Relaxed point defects in CHNS (P-1)

Each is one defect in a periodic cell, named by the atoms that it adds and removes. Nearby atoms may have rearranged, and its site needn't be the most stable one. Unless it was free, the lattice is the bulk crystal's, which may come from another functional.

One interstitial C atom (C25H24N24S24, charge +4), loosely relaxed in r2SCAN+rVV10:
97
Lattice="-4.8544 8.4145 -0.1324 -3.1176 -1.5448 -10.7536 -9.0882 -8.6993 -0.0824" pbc="T T T"
C -11.636 -3.165 -10.867
C -10.565 3.02 -10.683
C -12.633 -5.34 -10.592
C -5.135 -3.039 -10.61
S -10.758 -1.843 -10.155
N -11.998 -4.197 -10.093
N -10.119 4.152 -10.108
S -4.722 -1.688 -9.795
N -14.576 -0.338 -9.781
S -10.858 1.618 -9.817
N -7.203 1.916 -9.802
S -12.942 -6.688 -9.717
N -9.308 -6.484 -9.681
N -8.045 -0.233 -9.648
H -6.772 2.746 -9.373
H -14.616 -1.251 -9.29
H -8.874 -5.651 -9.248
C -9.287 -7.662 -9.05
H -11.711 -4.236 -9.088
H -8.097 -1.146 -9.147
H -9.936 4.141 -9.096
C -7.403 0.827 -9.006
S -15.184 -3.548 -8.663
S -8.133 -3.35 -8.526
C -12.371 -0.512 -7.709
H -12.179 -6.668 -7.636
S -13.361 0.818 -7.578
H -10.447 1.858 -7.631
S -6.923 0.757 -7.437
C -5.707 5.035 -6.975
C -7.723 -3.363 -6.915
S -3.352 -0.609 -6.863
S -9.182 4.252 -6.934
S -11.233 -4.196 -6.82
H -14.425 -1.681 -6.781
H -7.008 -1.437 -6.769
S -11.046 -0.784 -6.813
H -6.147 3.04 -6.722
N -11.933 -6.745 -6.638
H -8.498 -5.213 -6.563
N -10.225 1.813 -6.608
N -14.39 -2.585 -6.325
N -7.178 -2.314 -6.256
N -5.788 3.877 -6.251
N -7.948 -4.47 -6.146
C -9.546 2.917 -6.072
C -11.509 -5.624 -6.008
C -2.966 0.709 -5.973
C -10.427 0.7 -5.919
C -13.993 -2.594 -5.013
C -6.89 -2.295 -4.907
C -5.5 3.757 -4.915
C -7.616 -4.606 -4.823
N -11.292 -5.759 -4.667
N -10.001 0.583 -4.669
N -9.209 2.755 -4.749
N -2.717 0.686 -4.623
N -7.016 -3.516 -4.283
H -8.745 3.564 -4.302
N -4.959 4.867 -4.348
H -10.946 -4.94 -4.164
S -13.517 -1.242 -4.21
H -10.154 -0.305 -4.153
H -2.808 -0.226 -4.158
S -6.452 -0.929 -4.128
S -5.804 2.348 -4.097
C -11.409 -6.938 -3.964
S -7.955 -6.007 -4.004
C -9.393 1.643 -3.987
S -3.245 -2.577 -3.464
S -10.296 -2.531 -3.49
H -6.756 -3.559 -3.287
H -4.713 4.807 -3.347
S -8.943 1.525 -2.414
S -1.964 1.665 -2.27
C -9.652 -2.628 -1.986
C -7.602 5.785 -2.019
H -8.834 -0.714 -1.923
H -5.29 2.489 -1.923
H -7.221 -5.943 -1.842
H -2.19 -0.648 -1.712
H -8.051 3.794 -1.728
H -10.272 -4.542 -1.575
N -8.925 -1.599 -1.389
N -7.672 4.628 -1.271
N -9.808 -3.716 -1.174
N -2.285 -1.542 -1.207
S -4.05 4.917 -1.244
S -6.111 -3.463 -1.122
S -12.343 -0.155 -1.14
S -6.196 0.073 -0.941
N -5.001 2.436 -0.914
N -6.964 -5.978 -0.836
C -11.88 1.188 -0.379
C -4.367 3.56 -0.385
C -6.468 -4.841 -0.296
C -5.329 1.378 -0.169

One interstitial C atom (C25H24N24S24, charge +2), loosely relaxed in r2SCAN+rVV10:
97
Lattice="-4.8544 8.4145 -0.1324 -3.1176 -1.5448 -10.7536 -9.0882 -8.6993 -0.0824" pbc="T T T"
C -14.823 -0.237 -10.886
C -9.488 -6.258 -10.743
C -12.739 -5.661 -10.672
C -12.194 -3.295 -10.729
C -10.627 2.935 -10.667
C -5.178 -3.125 -10.582
N -12.347 -4.496 -10.09
N -10.204 4.078 -10.084
S -11.717 -1.93 -9.962
S -12.921 -7.073 -9.832
S -4.658 -1.796 -9.789
N -7.713 -0.106 -9.758
S -10.847 1.513 -9.836
N -7.235 2.145 -9.772
N -14.477 -0.226 -9.519
N -9.28 -6.372 -9.369
H -7.77 -1.008 -9.274
H -6.91 2.999 -9.288
H -12.12 -4.516 -9.085
H -14.565 -1.135 -9.062
C -7.316 0.986 -9.056
H -10.001 4.063 -9.075
H -8.946 -5.504 -8.905
C -9.267 -7.547 -8.715
S -6.237 5.001 -8.746
S -8.204 -3.302 -8.38
H -10.419 1.862 -7.73
H -12.337 -6.813 -7.645
S -6.933 0.901 -7.436
H -13.785 -1.926 -7.302
C -5.717 4.912 -7.198
S -8.768 -7.407 -7.022
S -11.104 -0.689 -7.038
S -11.294 -4.342 -6.9
S -9.272 4.285 -6.91
C -7.759 -3.311 -6.787
S -3.342 -0.759 -6.83
N -14.14 -2.723 -6.734
H -7.13 -1.355 -6.658
N -10.184 1.798 -6.705
H -6.32 3.004 -6.679
N -12.11 -6.854 -6.635
C -12.797 -0.427 -6.619
H -8.311 -5.247 -6.434
N -5.899 3.882 -6.32
C -11.596 -5.736 -6.055
N -7.25 -2.234 -6.137
C -10.341 0.617 -6.11
C -9.552 2.885 -6.115
N -7.899 -4.425 -6.001
C -3.055 0.599 -5.968
C -13.858 -2.578 -5.448
S -13.248 -1.011 -5.011
C -5.561 3.896 -4.991
N -9.909 0.464 -4.853
C -6.895 -2.203 -4.806
N -9.19 2.666 -4.813
N -11.292 -5.861 -4.726
C -7.524 -4.545 -4.691
N -2.787 0.608 -4.619
N -5.009 5.096 -4.537
H -10.01 -0.458 -4.396
H -10.907 -5.029 -4.258
H -8.76 3.463 -4.324
N -6.964 -3.428 -4.166
H -2.885 -0.293 -4.135
C -9.343 1.502 -4.107
C -11.409 -7.019 -3.996
S -6.445 -0.844 -4.036
S -5.81 2.592 -4.032
S -7.77 -5.949 -3.837
S -10.272 -2.799 -3.594
H -4.773 5.141 -3.528
S -3.292 -2.613 -3.444
H -6.7 -3.44 -3.174
S -8.893 1.338 -2.544
S -1.867 1.582 -2.329
C -9.806 -2.879 -1.998
H -4.978 2.694 -1.962
C -7.683 5.729 -1.987
H -9.271 -0.901 -1.829
H -10.211 -4.888 -1.725
H -2.326 -0.696 -1.651
H -8.076 3.723 -1.728
H -6.918 -5.843 -1.605
N -9.869 -4.031 -1.268
N -9.353 -1.791 -1.321
N -7.743 4.566 -1.259
N -2.383 -1.602 -1.166
S -5.359 0.102 -1.17
S -4.134 5.218 -1.199
N -4.765 2.654 -0.957
S -12.225 -0.014 -0.914
S -6.184 -3.285 -0.777
N -6.701 -5.881 -0.598
C -4.351 3.797 -0.366
C -4.896 1.43 -0.348

One interstitial C atom (C25H24N24S24, charge +1, atomic moments summing to 0.6 μB), loosely relaxed in r2SCAN+rVV10:
97
Lattice="-4.8544 8.4145 -0.1324 -3.1176 -1.5448 -10.7536 -9.0882 -8.6993 -0.0824" pbc="T T T"
C -14.829 -0.239 -10.878
C -9.473 -6.266 -10.752
C -12.731 -5.663 -10.679
C -12.18 -3.296 -10.737
C -10.629 2.929 -10.683
C -5.195 -3.128 -10.573
N -12.33 -4.501 -10.1
N -10.21 4.07 -10.085
S -11.704 -1.944 -9.955
S -10.848 1.501 -9.871
S -12.923 -7.074 -9.84
S -4.693 -1.795 -9.776
N -7.238 2.147 -9.761
N -7.72 -0.103 -9.749
N -14.513 -0.223 -9.519
N -9.273 -6.364 -9.389
H -7.777 -1.006 -9.265
H -6.906 3.002 -9.277
H -12.107 -4.52 -9.095
H -14.619 -1.125 -9.053
H -10.001 4.048 -9.072
C -7.308 0.985 -9.046
H -8.94 -5.499 -8.928
S -6.204 4.976 -8.755
C -9.295 -7.536 -8.703
S -8.202 -3.297 -8.378
H -10.38 1.87 -7.725
H -12.35 -6.815 -7.644
S -6.892 0.891 -7.44
H -13.795 -1.909 -7.284
C -5.714 4.909 -7.193
S -8.812 -7.409 -7.029
S -11.091 -0.669 -6.997
S -11.306 -4.341 -6.899
S -9.269 4.299 -6.921
C -7.757 -3.317 -6.784
S -3.378 -0.759 -6.819
N -14.17 -2.715 -6.727
N -10.146 1.805 -6.714
H -6.318 3.002 -6.67
N -12.125 -6.853 -6.634
H -7.154 -1.354 -6.644
C -12.849 -0.433 -6.631
H -8.281 -5.266 -6.445
N -5.897 3.879 -6.314
C -11.602 -5.737 -6.059
N -7.265 -2.235 -6.126
C -10.278 0.572 -6.138
C -9.543 2.871 -6.132
N -7.888 -4.435 -6.005
C -3.07 0.6 -5.966
C -13.893 -2.563 -5.437
S -13.297 -0.995 -5.016
C -5.55 3.895 -4.985
C -6.897 -2.212 -4.799
N -9.871 0.473 -4.83
N -9.176 2.677 -4.819
N -11.288 -5.864 -4.732
C -7.522 -4.555 -4.692
N -2.792 0.609 -4.619
N -5.014 5.095 -4.532
H -9.975 -0.435 -4.363
H -10.9 -5.032 -4.265
H -8.76 3.476 -4.333
N -6.966 -3.436 -4.164
H -2.889 -0.293 -4.134
C -9.328 1.501 -4.116
C -11.41 -7.019 -4
S -6.44 -0.856 -4.026
S -5.788 2.584 -4.031
S -7.773 -5.954 -3.837
S -10.28 -2.806 -3.595
S -3.28 -2.588 -3.452
H -4.778 5.143 -3.525
H -6.699 -3.454 -3.171
S -8.869 1.379 -2.53
S -1.873 1.585 -2.33
C -9.804 -2.876 -2.004
H -4.984 2.7 -1.954
C -7.683 5.738 -1.993
H -9.274 -0.89 -1.83
H -10.202 -4.886 -1.733
H -8.082 3.728 -1.749
H -6.897 -5.86 -1.612
H -2.332 -0.689 -1.639
N -9.863 -4.031 -1.273
N -9.351 -1.787 -1.329
N -7.743 4.571 -1.276
N -2.39 -1.597 -1.16
S -5.349 0.102 -1.165
S -4.142 5.221 -1.184
S -12.235 -0.017 -0.915
N -4.769 2.657 -0.948
S -6.174 -3.297 -0.809
N -6.694 -5.891 -0.605
C -4.357 3.8 -0.352
C -4.898 1.432 -0.339

One interstitial H atom (C24H25N24S24, charge +1), loosely relaxed in r2SCAN+rVV10:
97
Lattice="-4.8544 8.4145 -0.1324 -3.1176 -1.5448 -10.7536 -9.0882 -8.6993 -0.0824" pbc="T T T"
H -10.149 -1.711 -10.837
C -12.74 -5.645 -10.668
C -11.975 -3.357 -10.721
C -10.612 2.891 -10.688
C -5.182 -3.159 -10.566
N -12.259 -4.506 -10.072
N -10.18 4.029 -10.092
S -11.334 -2.044 -9.864
S -13.019 -7.034 -9.841
N -14.695 -0.231 -9.784
S -10.878 1.486 -9.846
N -9.331 -6.394 -9.666
S -4.746 -1.814 -9.748
N -7.875 -0.101 -9.699
N -7.238 2.124 -9.715
H -14.795 -1.128 -9.294
H -8.972 -5.553 -9.195
H -7.957 -1.01 -9.217
H -6.87 2.957 -9.238
H -12.036 -4.552 -9.055
H -9.986 4 -9.076
C -7.345 0.961 -8.998
C -9.403 -7.562 -8.95
S -15.157 -3.462 -8.628
S -8.195 -3.348 -8.53
H -12.421 -6.815 -7.634
H -10.281 1.729 -7.639
S -13.803 0.76 -7.494
S -6.838 0.834 -7.439
S -11.349 -4.339 -6.929
C -7.778 -3.411 -6.93
S -9.233 4.212 -6.931
C -5.66 5.161 -6.944
H -14.201 -1.561 -6.814
S -10.506 -0.902 -6.832
S -3.6 -0.726 -6.761
H -7.226 -1.434 -6.747
H -6.183 3.186 -6.669
N -12.167 -6.849 -6.636
H -8.293 -5.391 -6.641
N -10.034 1.696 -6.636
N -14.278 -2.465 -6.333
N -7.308 -2.33 -6.251
N -7.908 -4.554 -6.188
N -5.79 4.011 -6.209
C -11.611 -5.739 -6.089
C -9.492 2.817 -6.086
C -10.096 0.465 -6.032
C -3.146 0.614 -5.951
C -13.908 -2.472 -5.007
C -7.57 -4.669 -4.863
C -6.977 -2.317 -4.917
C -5.442 3.878 -4.89
N -11.264 -5.859 -4.769
N -9.152 2.697 -4.762
N -9.757 0.474 -4.7
N -2.774 0.615 -4.626
H -10.873 -5.03 -4.315
N -7.035 -3.547 -4.309
H -8.759 3.532 -4.311
N -4.886 4.985 -4.336
S -13.455 -1.133 -4.188
H -9.836 -0.424 -4.207
S -6.574 -0.955 -4.108
H -2.853 -0.284 -4.137
S -5.701 2.472 -4.059
C -11.392 -7.005 -4.024
S -7.822 -6.063 -4.016
C -9.277 1.552 -4.024
S -10.228 -2.682 -3.535
S -3.25 -2.616 -3.454
H -6.786 -3.579 -3.307
H -4.635 4.944 -3.336
S -8.841 1.484 -2.429
S -1.89 1.627 -2.341
C -9.712 -2.82 -1.982
C -7.644 5.703 -2.001
H -7.045 -5.87 -1.874
H -5.005 2.683 -1.925
H -9.054 -0.859 -1.77
H -8.075 3.697 -1.756
H -10.222 -4.807 -1.737
H -2.251 -0.736 -1.648
N -9.833 -3.979 -1.262
N -9.151 -1.766 -1.285
N -7.713 4.535 -1.283
N -2.348 -1.633 -1.16
S -12.269 -0.057 -1.2
S -6.165 -3.348 -1.103
S -5.682 0.161 -1.108
S -4.046 5.179 -1.138
N -6.853 -5.897 -0.858
N -4.791 2.643 -0.907
C -11.849 1.292 -0.381
C -6.429 -4.755 -0.263
C -5.057 1.478 -0.268
C -4.323 3.784 -0.312

One interstitial H atom (C24H25N24S24, charge -1), loosely relaxed in r2SCAN+rVV10:
97
Lattice="-4.8544 8.4145 -0.1324 -3.1176 -1.5448 -10.7536 -9.0882 -8.6993 -0.0824" pbc="T T T"
C -12.132 -3.29 -10.661
C -10.609 2.916 -10.687
C -12.723 -5.645 -10.619
C -5.201 -3.13 -10.562
N -10.192 4.057 -10.088
N -12.308 -4.497 -10.031
S -11.643 -1.945 -9.873
S -10.845 1.496 -9.869
S -12.959 -7.056 -9.789
N -14.711 -0.287 -9.816
N -9.356 -6.445 -9.696
S -4.778 -1.79 -9.741
N -7.72 -0.03 -9.712
N -7.218 2.227 -9.702
H -14.807 -1.208 -9.339
H -9.012 -5.608 -9.213
H -7.8 -0.93 -9.23
H -6.88 3.093 -9.222
H -9.993 4.024 -9.073
C -9.428 -7.616 -8.98
H -12.169 -4.502 -9.009
C -7.3 1.056 -8.998
S -15.194 -3.506 -8.691
S -8.253 -3.311 -8.53
H -12.453 -6.763 -7.575
H -10.316 1.739 -7.647
S -13.834 0.74 -7.521
S -6.886 0.925 -7.402
S -11.34 -4.313 -6.862
C -7.819 -3.387 -6.941
H -14.056 -1.595 -6.901
S -10.493 -0.886 -6.873
S -9.328 4.23 -6.928
C -6.102 5.29 -6.83
H -8.323 -5.368 -6.659
H -7.286 -1.407 -6.731
S -3.747 -0.659 -6.709
N -12.18 -6.811 -6.58
N -10.076 1.707 -6.643
H -6.188 3.153 -6.647
H -7.077 5.629 -6.486
N -14.195 -2.466 -6.389
N -7.932 -4.536 -6.2
N -7.349 -2.311 -6.247
N -5.835 3.995 -6.191
C -10.101 0.465 -6.053
C -9.532 2.825 -6.093
C -11.599 -5.71 -6.034
C -3.184 0.653 -5.906
C -13.896 -2.446 -5.083
C -7.575 -4.668 -4.883
C -6.998 -2.308 -4.916
C -5.492 3.914 -4.903
N -9.145 2.691 -4.783
N -11.228 -5.858 -4.72
N -9.755 0.471 -4.722
N -2.753 0.627 -4.6
H -10.837 -5.03 -4.258
N -7.033 -3.551 -4.328
S -13.284 -1.136 -4.261
H -8.741 3.519 -4.332
N -5.036 5.066 -4.33
H -9.837 -0.426 -4.229
S -7.809 -6.08 -4.063
S -6.598 -0.955 -4.1
H -2.853 -0.27 -4.112
C -11.344 -7.008 -3.989
C -9.27 1.547 -4.038
S -5.606 2.494 -4.008
S -10.202 -2.771 -3.532
S -3.318 -2.571 -3.431
H -6.793 -3.589 -3.324
H -4.772 5.041 -3.339
S -8.834 1.475 -2.448
S -1.799 1.594 -2.321
C -7.67 5.739 -1.991
H -7.071 -5.899 -1.9
C -9.745 -2.855 -1.945
H -4.893 2.756 -1.937
H -8.065 3.724 -1.758
H -10.165 -4.861 -1.686
H -9.207 -0.875 -1.746
H -2.29 -0.695 -1.637
N -9.297 -1.77 -1.253
S -12.311 -0.061 -1.26
N -7.719 4.566 -1.281
N -9.819 -4.014 -1.218
N -2.358 -1.602 -1.158
S -6.215 -3.368 -1.105
S -5.305 0.149 -1.122
S -4.067 5.273 -1.133
N -6.878 -5.928 -0.887
N -4.706 2.718 -0.913
C -11.873 1.258 -0.411
C -6.458 -4.789 -0.289
C -4.862 1.5 -0.308
C -4.303 3.865 -0.303

N in place of one S atom (C24H24N25S23, charge -1), loosely relaxed in r2SCAN+rVV10:
96
Lattice="-4.8544 8.4145 -0.1324 -3.1176 -1.5448 -10.7536 -9.0882 -8.6993 -0.0824" pbc="T T T"
C -12.671 -5.632 -10.666
C -12.046 -3.284 -10.712
C -10.659 2.948 -10.663
C -5.195 -3.115 -10.574
N -12.208 -4.497 -10.089
N -10.207 4.088 -10.084
N -14.656 -0.19 -9.958
S -11.613 -1.942 -9.896
S -12.95 -7.03 -9.827
N -9.366 -6.354 -9.822
S -4.69 -1.784 -9.786
S -10.86 1.528 -9.843
N -7.75 -0.118 -9.671
N -7.235 2.125 -9.742
H -14.7 -1.089 -9.473
H -9.028 -5.505 -9.356
H -6.878 2.976 -9.288
H -7.824 -1.015 -9.163
C -9.402 -7.509 -9.119
H -12.023 -4.517 -9.073
H -10.001 4.061 -9.071
C -7.3 0.975 -8.998
S -15.192 -3.48 -8.707
S -8.227 -3.27 -8.482
H -12.362 -6.776 -7.63
S -13.827 0.791 -7.646
H -10.288 1.789 -7.637
S -6.838 0.918 -7.408
C -5.695 5.139 -7.025
S -11.379 -4.278 -6.879
C -7.807 -3.396 -6.87
H -14.251 -1.579 -6.904
S -9.269 4.288 -6.924
S -10.516 -0.824 -6.849
S -3.554 -0.693 -6.76
H -6.19 3.153 -6.748
N -12.134 -6.813 -6.622
H -8.295 -5.378 -6.647
H -7.252 -1.445 -6.594
N -10.033 1.757 -6.637
N -14.331 -2.479 -6.414
N -5.817 3.993 -6.284
N -7.927 -4.55 -6.168
C -11.603 -5.697 -6.057
N -7.342 -2.357 -6.14
C -9.503 2.878 -6.086
C -10.075 0.522 -6.036
C -3.108 0.65 -5.945
C -14.003 -2.474 -5.077
C -5.486 3.865 -4.959
C -7.577 -4.68 -4.825
C -7.02 -2.424 -4.782
N -9.165 2.761 -4.766
N -11.26 -5.833 -4.737
N -9.694 0.524 -4.717
N -2.774 0.648 -4.612
N -4.972 4.988 -4.396
H -10.857 -5.006 -4.278
H -8.824 3.61 -4.299
N -7.072 -3.629 -4.18
S -13.575 -1.132 -4.249
H -9.739 -0.379 -4.232
S -7.808 -6.181 -4.116
H -2.871 -0.25 -4.124
S -5.708 2.447 -4.137
C -11.385 -6.98 -4.001
S -6.591 -1.021 -4.005
C -9.246 1.609 -4.029
S -10.255 -2.72 -3.543
S -3.333 -2.563 -3.432
H -4.733 4.951 -3.392
S -8.792 1.534 -2.44
S -1.87 1.626 -2.324
H -7.119 -5.877 -2.056
H -6.507 -3.6 -2.023
C -9.712 -2.826 -1.986
C -7.722 5.756 -1.979
H -4.982 2.606 -1.913
H -9.105 -0.868 -1.798
H -10.158 -4.825 -1.723
H -2.283 -0.692 -1.653
H -8.186 3.761 -1.715
N -9.783 -3.989 -1.259
N -9.192 -1.764 -1.307
S -12.233 -0.072 -1.321
N -2.378 -1.588 -1.161
N -7.825 4.603 -1.246
S -4.128 5.157 -1.18
S -5.354 0.027 -1.054
N -6.901 -5.884 -1.036
N -6.306 -3.574 -1.025
N -4.784 2.596 -0.901
C -11.829 1.325 -0.552
C -6.479 -4.7 -0.448
C -4.913 1.381 -0.265
C -4.357 3.751 -0.336

N in place of one C atom (C23H24N25S24, charge +1), loosely relaxed in r2SCAN+rVV10:
96
Lattice="-4.8544 8.4145 -0.1324 -3.1176 -1.5448 -10.7536 -9.0882 -8.6993 -0.0824" pbc="T T T"
C -12.737 -5.624 -10.654
C -12.164 -3.266 -10.684
C -5.012 -3.116 -10.7
C -10.6 3.001 -10.696
N -12.308 -4.483 -10.061
N -10.105 4.148 -10.141
S -4.372 -1.783 -9.956
S -11.703 -1.925 -9.876
S -12.977 -7.033 -9.814
N -14.654 -0.306 -9.779
S -10.86 1.618 -9.838
N -9.352 -6.457 -9.678
N -7.728 -0.077 -9.701
N -7.209 2.167 -9.725
H -14.753 -1.231 -9.315
H -6.847 3.003 -9.254
H -8.972 -5.611 -9.231
H -7.823 -0.973 -9.211
H -9.874 4.13 -9.132
C -9.363 -7.623 -8.963
H -12.106 -4.509 -9.047
C -7.281 1.002 -8.999
S -15.159 -3.426 -8.626
S -8.182 -3.35 -8.529
H -12.357 -6.789 -7.656
H -10.268 1.804 -7.66
S -13.698 0.666 -7.539
S -6.824 0.916 -7.411
S -11.341 -4.303 -6.902
C -7.785 -3.424 -6.924
S -10.539 -0.822 -6.9
S -9.217 4.272 -6.906
C -5.647 5.186 -6.944
H -14.163 -1.549 -6.815
S -3.509 -0.718 -6.809
N -12.112 -6.833 -6.653
H -8.291 -5.403 -6.651
H -7.252 -1.445 -6.711
N -10.028 1.754 -6.657
H -6.171 3.208 -6.683
N -14.261 -2.447 -6.326
N -7.913 -4.574 -6.186
N -7.33 -2.345 -6.226
N -5.782 4.035 -6.216
C -11.589 -5.716 -6.082
C -10.097 0.513 -6.069
C -9.482 2.86 -6.089
C -3.098 0.629 -5.979
C -13.932 -2.453 -4.992
C -7.584 -4.698 -4.861
C -6.983 -2.347 -4.895
C -5.451 3.897 -4.892
N -11.265 -5.848 -4.755
N -9.157 2.725 -4.763
N -9.753 0.504 -4.737
N -2.776 0.631 -4.642
H -10.885 -5.017 -4.287
N -7.046 -3.588 -4.301
H -9.836 -0.4 -4.258
H -8.775 3.554 -4.295
N -4.913 5.01 -4.321
S -13.518 -1.099 -4.168
H -2.872 -0.269 -4.156
S -6.55 -1.007 -4.068
S -5.705 2.485 -4.073
C -11.397 -6.998 -4.025
S -7.848 -6.112 -4.037
C -9.301 1.577 -4.031
S -10.239 -2.74 -3.564
S -3.306 -2.575 -3.476
H -6.813 -3.63 -3.298
H -4.668 4.962 -3.317
S -8.924 1.496 -2.419
S -1.896 1.62 -2.34
C -9.781 -2.827 -1.976
C -7.636 5.753 -2.047
H -4.958 2.695 -1.926
H -7.268 -5.98 -1.842
H -9.23 -0.849 -1.772
H -2.147 -0.694 -1.776
H -10.209 -4.828 -1.715
H -8.128 3.773 -1.724
N -9.336 -1.744 -1.277
N -2.23 -1.587 -1.266
N -7.739 4.619 -1.287
N -9.849 -3.988 -1.248
S -4.058 5.208 -1.164
S -6.263 -3.456 -1.127
S -5.345 0.105 -1.109
S -12.823 0.014 -0.907
N -4.758 2.668 -0.911
N -7.04 -5.956 -0.822
C -6.519 -4.829 -0.26
N -12.048 1.267 -0.294
C -4.899 1.446 -0.294
C -4.318 3.804 -0.318

N in place of one H atom (C24H23N25S24, charge +2), loosely relaxed in r2SCAN+rVV10:
96
Lattice="-4.8544 8.4145 -0.1324 -3.1176 -1.5448 -10.7536 -9.0882 -8.6993 -0.0824" pbc="T T T"
C -10.525 2.994 -10.563
C -12.612 -5.689 -10.458
C -12.237 -3.343 -10.458
C -5.075 -3.075 -10.491
N -14.111 -0.251 -10.354
N -13.552 -1.398 -10.345
N -10.045 4.126 -9.991
N -9.182 -6.379 -9.915
N -12.189 -4.51 -9.836
N -7.819 -0.149 -9.784
N -7.138 2.05 -9.843
S -4.564 -1.731 -9.707
S -10.727 1.58 -9.721
S -12.819 -7.084 -9.635
S -12.246 -1.817 -9.476
C -13.855 0.827 -9.459
H -8.857 -5.537 -9.404
H -6.763 2.889 -9.369
H -7.932 -1.044 -9.294
C -7.258 0.898 -9.115
H -9.801 4.096 -8.987
H -12.018 -4.544 -8.795
S -8.25 -3.371 -8.669
S -6.247 5.031 -8.667
S -13.349 0.533 -7.929
H -12.205 -6.814 -7.524
S -6.739 0.777 -7.547
H -10.121 1.758 -7.54
C -7.801 -3.42 -7.07
C -5.781 4.987 -7.079
H -14.41 -1.727 -7.024
H -7.199 -1.452 -6.919
H -8.314 -5.385 -6.757
S -9.24 4.276 -6.751
S -11.345 -4.268 -6.739
S -10.409 -0.882 -6.719
S -3.411 -0.715 -6.663
H -6.196 2.997 -6.74
N -11.992 -6.84 -6.516
N -14.414 -2.604 -6.507
N -9.929 1.72 -6.526
N -7.312 -2.342 -6.41
N -7.93 -4.554 -6.312
N -5.841 3.861 -6.308
C -11.569 -5.701 -5.925
C -10.023 0.5 -5.92
C -9.469 2.862 -5.937
C -3.02 0.629 -5.823
C -14.028 -2.544 -5.189
C -7.003 -2.301 -5.069
C -7.646 -4.641 -4.973
C -5.53 3.803 -4.973
N -11.321 -5.802 -4.586
N -9.756 0.513 -4.574
N -9.197 2.746 -4.595
S -13.54 -1.151 -4.473
N -2.767 0.654 -4.474
N -5.017 4.953 -4.451
N -7.134 -3.513 -4.426
S -6.548 -0.944 -4.287
S -7.941 -6.029 -4.119
H -10.978 -4.964 -4.107
H -9.835 -0.383 -4.084
S -5.776 2.423 -4.101
H -8.835 3.586 -4.127
H -2.859 -0.247 -3.984
C -11.435 -6.959 -3.853
C -9.318 1.594 -3.871
H -6.91 -3.513 -3.42
H -4.77 4.949 -3.448
S -10.221 -2.691 -3.32
S -3.293 -2.542 -3.317
S -8.909 1.508 -2.266
S -1.955 1.674 -2.166
H -7.453 -5.597 -2.018
H -5.162 2.666 -1.979
C -7.652 5.793 -1.876
C -9.756 -2.843 -1.762
H -2.248 -0.642 -1.554
H -8.082 3.794 -1.594
H -10.165 -4.846 -1.51
H -9.349 -0.819 -1.48
S -12.782 0.187 -1.293
S -4.071 5.126 -1.251
S -6.261 -3.195 -1.231
N -2.313 -1.543 -1.062
S -5.837 0.149 -1.075
N -7.719 4.636 -1.137
N -7.096 -5.703 -1.04
N -9.784 -4.007 -1.039
N -9.352 -1.74 -1.01
N -4.908 2.619 -0.974
C -11.966 1.432 -0.698
C -6.476 -4.639 -0.468
C -4.343 3.722 -0.414
C -5.129 1.43 -0.333

N in place of one H atom (C24H23N25S24, charge -2), loosely relaxed in r2SCAN+rVV10:
96
Lattice="-4.8544 8.4145 -0.1324 -3.1176 -1.5448 -10.7536 -9.0882 -8.6993 -0.0824" pbc="T T T"
C -9.693 -6.065 -10.796
C -10.694 2.914 -10.757
C -12.865 -5.625 -10.672
C -12.399 -3.242 -10.708
C -5.261 -3.148 -10.485
N -12.586 -4.445 -10.071
N -10.296 4.022 -10.077
S -10.927 1.453 -10.021
S -11.979 -1.9 -9.886
S -13.087 -7.036 -9.835
N -14.754 -0.084 -9.788
N -7.766 -0.086 -9.71
N -7.28 2.167 -9.654
S -4.824 -1.85 -9.585
N -9.424 -6.296 -9.446
H -14.82 -1.028 -9.408
H -7.85 -1.003 -9.25
H -12.407 -4.458 -9.058
H -6.967 3 -9.14
H -10.094 3.918 -9.057
C -7.317 0.972 -8.977
C -9.464 -7.506 -8.852
H -9.092 -5.478 -8.915
S -8.338 -3.332 -8.526
S -6.203 5.272 -8.451
H -10.283 1.595 -7.729
H -12.49 -6.836 -7.592
S -13.826 0.692 -7.395
S -6.814 0.823 -7.409
S -9.212 4.033 -7.063
C -7.83 -3.448 -6.953
S -10.489 -1.041 -6.99
S -11.453 -4.335 -6.93
C -5.727 5.18 -6.875
H -14.189 -1.56 -6.775
H -8.431 -5.412 -6.692
H -7.23 -1.505 -6.701
S -3.541 -0.759 -6.693
N -9.992 1.536 -6.747
N -12.204 -6.86 -6.601
H -6.33 3.238 -6.561
N -14.278 -2.463 -6.281
N -7.274 -2.426 -6.258
N -7.979 -4.602 -6.244
C -10.016 0.302 -6.17
C -9.397 2.63 -6.158
C -11.639 -5.739 -6.08
N -5.855 4.034 -6.129
C -3.101 0.606 -5.909
C -7.455 -4.841 -4.996
C -13.853 -2.479 -4.974
C -6.756 -2.503 -4.982
N -9.588 0.286 -4.876
N -8.987 2.556 -4.888
N -11.218 -5.847 -4.781
C -5.427 3.877 -4.838
N -2.694 0.628 -4.598
N -6.698 -3.797 -4.491
H -10.793 -5.011 -4.354
H -9.636 -0.613 -4.388
N -4.825 4.976 -4.306
S -7.713 -6.248 -4.207
S -13.338 -1.162 -4.163
S -6.287 -1.154 -4.194
C -9.124 1.402 -4.206
H -2.738 -0.275 -4.087
C -11.312 -6.981 -4.017
S -5.638 2.469 -4.014
H -10.01 3.774 -3.789
S -10.016 -2.864 -3.657
S -3.037 -2.408 -3.491
N -5.925 -4.022 -3.349
H -4.56 4.942 -3.31
H -6.492 -4.519 -2.661
S -8.773 1.288 -2.575
S -10.835 -7.036 -2.434
C -9.757 -2.87 -2.018
C -7.594 5.834 -2.014
H -4.887 2.758 -1.911
H -8.061 3.824 -1.894
H -10.046 -4.898 -1.773
H -9.375 -0.845 -1.821
H -2.22 -0.622 -1.521
N -7.742 4.635 -1.353
N -9.836 -4.018 -1.281
N -9.488 -1.744 -1.312
S -5.308 0.164 -1.187
S -12.381 0.266 -1.224
N -2.349 -1.54 -1.085
S -4.102 5.284 -1.029
N -4.71 2.71 -0.892
N -6.94 -5.558 -0.808
S -6.427 -2.942 -0.555
C -11.917 1.634 -0.401
C -4.885 1.476 -0.312
C -4.337 3.844 -0.252
